Relaxed structures: Pnma NdRhO3(100) on Pnma GdScO3(100)

1 cell of NdRhO3(100) on 1 of GdScO3(100), with [001] along [001]; the film is strained by +2.0% and +1.8% in the plane and −2.7% along its normal. The learned potential PET-MAD placed the film on the substrate, for up to three pairs of terminations. DFT then relaxed up to 6 Å on each side of the interface, with the rest of the substrate held and the rest of the film rigid, and the same atoms of each slab alone.

The interface (14 Gd, 16 Nd, 90 O, 16 Rh and 14 Sc atoms), relaxed in r2SCAN+rVV10:
150
Lattice="5.4513 0 0 0 7.9097 0 0 0 56" pbc="T T F"
O 3.458 0.139 7.134
O 3.458 3.818 7.133
O 0.577 1.98 7.579
Gd 2.818 5.934 7.813
Sc 5.276 0.117 7.986
Sc 5.275 3.841 7.985
Gd 2.663 1.981 8.127
O 4.933 5.934 8.151
O 1.576 4.501 9.076
O 1.577 7.364 9.075
O 4.427 0.512 9.729
O 4.426 3.441 9.727
O 2.001 1.978 10.402
Gd 0.15 5.933 10.402
Sc 2.69 0.018 10.754
Sc 2.69 3.937 10.754
O 3.405 5.933 10.996
Gd 5.339 1.978 11.144
O 1.065 4.496 11.907
O 1.067 7.369 11.908
O 3.767 0.512 12.498
O 3.767 3.443 12.498
O 0.68 1.977 13.312
Gd 2.626 5.932 13.254
Sc 0 0 13.612
Sc 0 3.955 13.612
O 4.771 5.932 13.911
Gd 2.825 1.977 13.97
O 1.685 4.467 14.725
O 1.685 7.398 14.725
O 4.41 0.512 15.368
O 4.41 3.443 15.368
Gd 0.1 5.932 16.124
O 2.046 1.977 16.182
Sc 2.726 0 16.482
Sc 2.726 3.955 16.482
Gd 5.352 1.977 16.84
O 3.406 5.932 16.781
O 1.041 4.467 17.595
O 1.041 7.398 17.595
O 3.767 0.512 18.238
O 3.767 3.443 18.238
Gd 2.626 5.932 18.994
O 0.68 1.977 19.052
Sc 0 0 19.352
Sc 0 3.955 19.352
Gd 2.825 1.977 19.71
O 4.771 5.932 19.651
O 1.685 4.467 20.465
O 1.685 7.398 20.465
O 4.41 0.508 21.094
O 4.41 3.446 21.094
O 2.055 1.977 21.921
Gd 0.111 5.932 21.861
Sc 2.736 0.001 22.216
Sc 2.736 3.953 22.216
O 3.409 5.932 22.525
Gd 5.346 1.977 22.562
O 1.072 4.469 23.334
O 1.072 7.394 23.334
O 3.793 0.529 23.94
O 3.793 3.424 23.939
Gd 2.656 5.932 24.745
O 0.668 1.977 24.796
Sc 0.005 0.01 25.04
Sc 0.005 3.943 25.04
O 4.833 5.931 25.287
Gd 2.826 1.976 25.476
O 1.712 4.372 26.186
O 1.711 7.49 26.187
O 4.372 0.448 26.769
O 4.371 3.505 26.769
Nd 0.116 5.931 27.577
O 2.144 1.976 27.703
Rh 2.747 0.009 27.921
Rh 2.747 3.943 27.921
O 3.32 5.931 28.106
Nd 5.331 1.976 28.324
O 1.039 4.357 29.027
O 1.039 7.506 29.027
O 3.761 0.442 29.657
O 3.76 3.51 29.655
Nd 2.625 5.93 30.374
O 0.57 1.976 30.629
Rh 0 3.956 30.764
Rh 0.001 7.905 30.764
O 4.888 5.931 30.908
Nd 2.824 1.976 31.167
O 1.689 4.369 31.869
O 1.691 7.493 31.867
O 4.441 0.324 32.526
O 4.431 3.62 32.519
Nd 0.104 5.931 33.213
O 2.158 1.976 33.453
Rh 2.718 3.954 33.602
Rh 2.718 7.908 33.601
O 3.279 5.931 33.752
Nd 5.332 1.976 33.99
O 1.003 4.286 34.683
O 1.001 7.574 34.684
O 3.723 0.329 35.356
O 3.732 3.618 35.351
Nd 2.606 5.931 36.046
O 0.553 1.976 36.285
Rh 5.442 0 36.432
Rh 5.446 3.953 36.436
O 4.884 5.931 36.584
Nd 2.83 1.976 36.824
O 1.712 4.282 37.514
O 1.708 7.577 37.516
O 4.441 0.324 38.192
O 4.431 3.62 38.185
Nd 0.104 5.931 38.879
O 2.158 1.976 39.119
Rh 2.718 3.954 39.269
Rh 2.718 7.908 39.267
O 3.279 5.931 39.419
Nd 5.332 1.976 39.656
O 1.003 4.286 40.349
O 1.001 7.574 40.35
O 3.723 0.329 41.022
O 3.732 3.618 41.017
Nd 2.606 5.931 41.713
O 0.553 1.976 41.951
Rh 5.442 0 42.099
Rh 5.446 3.953 42.103
O 4.884 5.931 42.25
Nd 2.83 1.976 42.49
O 1.712 4.282 43.18
O 1.708 7.577 43.183
O 4.441 0.324 43.858
O 4.431 3.62 43.851
Nd 0.059 5.931 44.579
O 2.223 1.975 44.871
Rh 2.742 3.959 45.002
Rh 2.744 7.898 45.002
O 3.243 5.929 45.244
Nd 5.322 1.975 45.354
O 1.005 4.269 45.983
O 1.004 7.595 45.982
O 3.808 0.36 46.727
O 3.811 3.58 46.724
O 0.467 1.971 47.745
Nd 2.706 5.929 47.665
Rh 0.177 4.035 47.767
Rh 0.174 7.814 47.767
O 5.099 5.926 48.006
Nd 2.712 1.973 48.204
O 1.822 4.101 48.837
O 1.82 7.757 48.834

The strained slab of Pnma NdRhO3(100) alone (16 Nd, 48 O and 16 Rh atoms), relaxed in r2SCAN+rVV10:
80
Lattice="5.4513 0 0 0 7.9097 0 0 0 35.84" pbc="T T F"
O 4.657 0.167 7.039
O 4.657 3.78 7.039
Nd 0.063 5.928 7.663
O 2.378 1.974 7.833
Rh 2.972 0.092 8.057
Rh 2.972 3.856 8.057
Nd 0.06 1.973 8.213
O 3.335 5.929 8.169
O 1.134 4.366 9.129
O 1.134 7.493 9.128
O 3.725 0.332 9.855
O 3.723 3.621 9.855
Nd 2.612 5.929 10.446
O 0.562 1.975 10.582
Rh 0.022 3.956 10.804
Rh 0.023 7.903 10.805
O 4.92 5.93 10.961
Nd 2.795 1.975 11.249
O 1.677 4.36 11.957
O 1.681 7.5 11.955
O 4.449 0.323 12.594
O 4.439 3.62 12.586
Nd 0.112 5.93 13.281
O 2.166 1.976 13.521
Rh 2.726 3.954 13.67
Rh 2.726 7.907 13.669
O 3.287 5.931 13.82
Nd 5.34 1.975 14.058
O 1.011 4.285 14.751
O 1.009 7.574 14.752
O 3.731 0.329 15.424
O 3.74 3.617 15.419
Nd 2.613 5.931 16.114
O 0.561 1.976 16.353
Rh 5.45 -0.001 16.5
Rh 0.002 3.952 16.504
O 4.892 5.93 16.652
Nd 2.838 1.975 16.891
O 1.72 4.281 17.582
O 1.715 7.576 17.584
O 4.449 0.323 18.26
O 4.439 3.62 18.253
Nd 0.112 5.93 18.947
O 2.166 1.976 19.187
Rh 2.726 3.954 19.337
Rh 2.726 7.907 19.335
O 3.287 5.931 19.486
Nd 5.34 1.975 19.724
O 1.011 4.285 20.417
O 1.009 7.574 20.418
O 3.731 0.329 21.09
O 3.74 3.617 21.085
Nd 2.613 5.931 21.78
O 0.561 1.976 22.019
Rh 5.45 -0.001 22.166
Rh 0.002 3.952 22.171
O 4.892 5.93 22.318
Nd 2.838 1.975 22.558
O 1.72 4.281 23.248
O 1.715 7.576 23.251
O 4.449 0.323 23.926
O 4.439 3.62 23.919
Nd 0.067 5.931 24.646
O 2.231 1.974 24.938
Rh 2.749 3.958 25.07
Rh 2.752 7.897 25.069
O 3.251 5.929 25.312
Nd 5.33 1.974 25.422
O 1.012 7.594 26.049
O 1.013 4.268 26.051
O 3.816 0.359 26.795
O 3.819 3.579 26.792
Nd 2.714 5.928 27.733
O 0.475 1.971 27.813
Rh 0.185 4.035 27.835
Rh 0.182 7.813 27.835
O 5.107 5.925 28.074
Nd 2.72 1.973 28.272
O 1.83 4.1 28.904
O 1.828 7.756 28.902

The interface (14 Gd, 16 Nd, 90 O, 16 Rh and 14 Sc atoms), relaxed in r2SCAN+rVV10:
150
Lattice="5.4513 0 0 0 7.9097 0 0 0 56" pbc="T T F"
O 3.458 0.139 7.106
O 3.458 3.818 7.105
O 0.577 1.98 7.551
Gd 2.818 5.934 7.785
Sc 5.276 0.117 7.958
Sc 5.275 3.841 7.957
Gd 2.663 1.981 8.099
O 4.933 5.934 8.123
O 1.576 4.501 9.048
O 1.577 7.364 9.048
O 4.427 0.512 9.701
O 4.426 3.441 9.699
O 2.001 1.978 10.374
Gd 0.15 5.933 10.375
Sc 2.69 0.018 10.726
Sc 2.69 3.937 10.726
O 3.405 5.933 10.968
Gd 5.339 1.978 11.117
O 1.065 4.496 11.879
O 1.067 7.369 11.88
O 3.767 0.512 12.47
O 3.767 3.443 12.47
Gd 2.626 5.932 13.226
O 0.68 1.977 13.284
Sc 0 0 13.584
Sc 0 3.955 13.584
Gd 2.825 1.977 13.942
O 4.771 5.932 13.883
O 1.685 4.467 14.697
O 1.685 7.398 14.697
O 4.41 0.512 15.34
O 4.41 3.443 15.34
Gd 0.1 5.932 16.096
O 2.046 1.977 16.154
Sc 2.726 0 16.454
Sc 2.726 3.955 16.454
Gd 5.352 1.977 16.812
O 3.406 5.932 16.753
O 1.041 4.467 17.567
O 1.041 7.398 17.567
O 3.767 0.512 18.21
O 3.767 3.443 18.21
O 0.68 1.977 19.024
Gd 2.626 5.932 18.966
Sc 0 0 19.324
Sc 0 3.955 19.324
O 4.771 5.932 19.623
Gd 2.825 1.977 19.682
O 1.685 4.467 20.437
O 1.685 7.398 20.437
O 4.41 0.509 21.066
O 4.411 3.447 21.066
Gd 0.111 5.932 21.833
O 2.055 1.978 21.893
Sc 2.736 0.002 22.188
Sc 2.736 3.954 22.188
Gd 5.346 1.978 22.534
O 3.409 5.933 22.497
O 1.072 4.47 23.306
O 1.072 7.395 23.306
O 3.793 0.531 23.911
O 3.793 3.425 23.912
Gd 2.655 5.933 24.717
O 0.668 1.978 24.768
Sc 0.005 0.011 25.012
Sc 0.005 3.945 25.012
O 4.832 5.933 25.259
Gd 2.826 1.978 25.448
O 1.711 4.375 26.159
O 1.711 7.492 26.158
O 4.371 0.45 26.741
O 4.371 3.506 26.741
Nd 0.115 5.934 27.549
O 2.143 1.979 27.675
Rh 2.747 0.011 27.893
Rh 2.747 3.946 27.893
O 3.32 5.933 28.078
Nd 5.33 1.978 28.296
O 1.039 4.36 29
O 1.038 7.508 28.999
O 3.76 0.445 29.629
O 3.76 3.512 29.627
Nd 2.624 5.933 30.346
O 0.569 1.979 30.601
Rh 5.45 3.959 30.736
Rh 0 7.908 30.736
O 4.887 5.934 30.88
Nd 2.823 1.979 31.14
O 1.688 4.372 31.841
O 1.691 7.496 31.839
O 4.44 0.327 32.498
O 4.43 3.624 32.491
Nd 0.103 5.934 33.185
O 2.157 1.98 33.425
Rh 2.717 0.002 33.573
Rh 2.717 3.958 33.575
O 3.278 5.934 33.724
Nd 5.331 1.979 33.962
O 1.002 4.289 34.655
O 1 7.578 34.656
O 3.722 0.333 35.328
O 3.731 3.621 35.323
Nd 2.605 5.935 36.019
O 0.552 1.98 36.257
Rh 5.441 0.003 36.404
Rh 5.445 3.956 36.409
O 4.883 5.934 36.556
Nd 2.829 1.979 36.796
O 1.711 4.285 37.486
O 1.707 7.58 37.489
O 4.44 0.327 38.164
O 4.43 3.624 38.157
Nd 0.103 5.934 38.851
O 2.157 1.98 39.091
Rh 2.717 0.002 39.239
Rh 2.717 3.958 39.241
O 3.278 5.934 39.391
Nd 5.331 1.979 39.628
O 1.002 4.289 40.322
O 1 7.578 40.322
O 3.722 0.333 40.994
O 3.731 3.621 40.99
Nd 2.605 5.935 41.685
O 0.552 1.98 41.923
Rh 5.441 0.003 42.071
Rh 5.445 3.956 42.075
O 4.883 5.934 42.222
Nd 2.829 1.979 42.462
O 1.711 4.285 43.152
O 1.707 7.58 43.155
O 4.44 0.327 43.83
O 4.43 3.624 43.823
Nd 0.116 5.902 44.598
O 2.23 2.003 44.824
Rh 2.739 4.01 44.938
Rh 2.748 7.905 44.978
Nd 5.383 1.935 45.267
O 3.29 5.955 45.252
O 1.002 7.618 45.984
O 1.212 4.5 46.26
O 3.866 3.376 46.429
O 3.756 0.355 46.739
Rh 0.121 0.047 47.744
O 0.324 2.121 47.731
Rh 5.119 4.185 47.686
Nd 2.636 6.041 47.723
Nd 2.644 2.075 48.1
O 5.204 6.046 48.134
O 1.766 7.885 48.839
O 3.465 4.113 48.864

The strained slab of Pnma NdRhO3(100) alone (16 Nd, 48 O and 16 Rh atoms), relaxed in r2SCAN+rVV10:
80
Lattice="5.4513 0 0 0 7.9097 0 0 0 35.84" pbc="T T F"
O 4.559 0.089 6.993
O 0.722 3.837 6.993
O 2.451 1.88 7.629
Nd 5.401 5.882 7.766
Nd 5.407 1.909 8.119
Rh 2.418 3.726 8.125
Rh 2.887 7.909 8.053
O 3.156 5.807 8.158
O 1.064 7.545 9.074
O 1.189 4.573 9.385
O 3.946 3.367 9.546
O 3.702 0.3 9.832
O 0.621 1.967 10.52
Nd 2.67 6.008 10.521
Rh 0.022 0.016 10.794
Rh 0.038 3.914 10.825
O 4.938 5.915 10.966
Nd 2.862 2.029 11.202
O 1.712 4.357 11.951
O 1.668 7.537 11.954
O 4.447 0.33 12.591
O 4.437 3.627 12.583
Nd 0.11 5.937 13.278
O 2.164 1.983 13.518
Rh 2.724 0.005 13.665
Rh 2.724 3.961 13.667
O 3.285 5.938 13.817
Nd 5.338 1.982 14.055
O 1.009 4.293 14.748
O 1.007 7.581 14.748
O 3.729 0.336 15.421
O 3.738 3.624 15.416
Nd 2.611 5.938 16.111
O 0.559 1.983 16.349
Rh 5.448 0.006 16.497
Rh 0.001 3.959 16.501
O 4.89 5.937 16.649
Nd 2.836 1.982 16.888
O 1.718 4.288 17.579
O 1.714 7.584 17.581
O 4.437 3.627 18.25
O 4.447 0.33 18.257
Nd 0.11 5.937 18.944
O 2.164 1.983 19.184
Rh 2.724 0.005 19.332
Rh 2.724 3.961 19.334
O 3.285 5.938 19.483
Nd 5.338 1.982 19.721
O 1.009 4.293 20.414
O 1.007 7.581 20.415
O 3.729 0.336 21.087
O 3.738 3.624 21.082
Nd 2.611 5.938 21.777
O 0.559 1.983 22.016
Rh 5.448 0.006 22.163
Rh 0.001 3.959 22.167
O 4.89 5.937 22.315
Nd 2.836 1.982 22.555
O 1.718 4.288 23.245
O 1.714 7.584 23.247
O 4.447 0.33 23.923
O 4.437 3.627 23.916
Nd 0.123 5.905 24.691
O 2.237 2.007 24.916
Rh 2.746 4.013 25.031
Rh 2.756 7.909 25.071
O 3.297 5.958 25.345
Nd 5.39 1.938 25.359
O 1.009 7.621 26.077
O 1.219 4.503 26.353
O 3.873 3.38 26.522
O 3.763 0.358 26.831
Rh 0.128 0.05 27.837
O 0.331 2.125 27.824
Rh 5.126 4.188 27.779
Nd 2.643 6.044 27.816
Nd 2.651 2.078 28.193
O 5.211 6.05 28.227
O 1.773 7.889 28.932
O 3.472 4.116 28.956
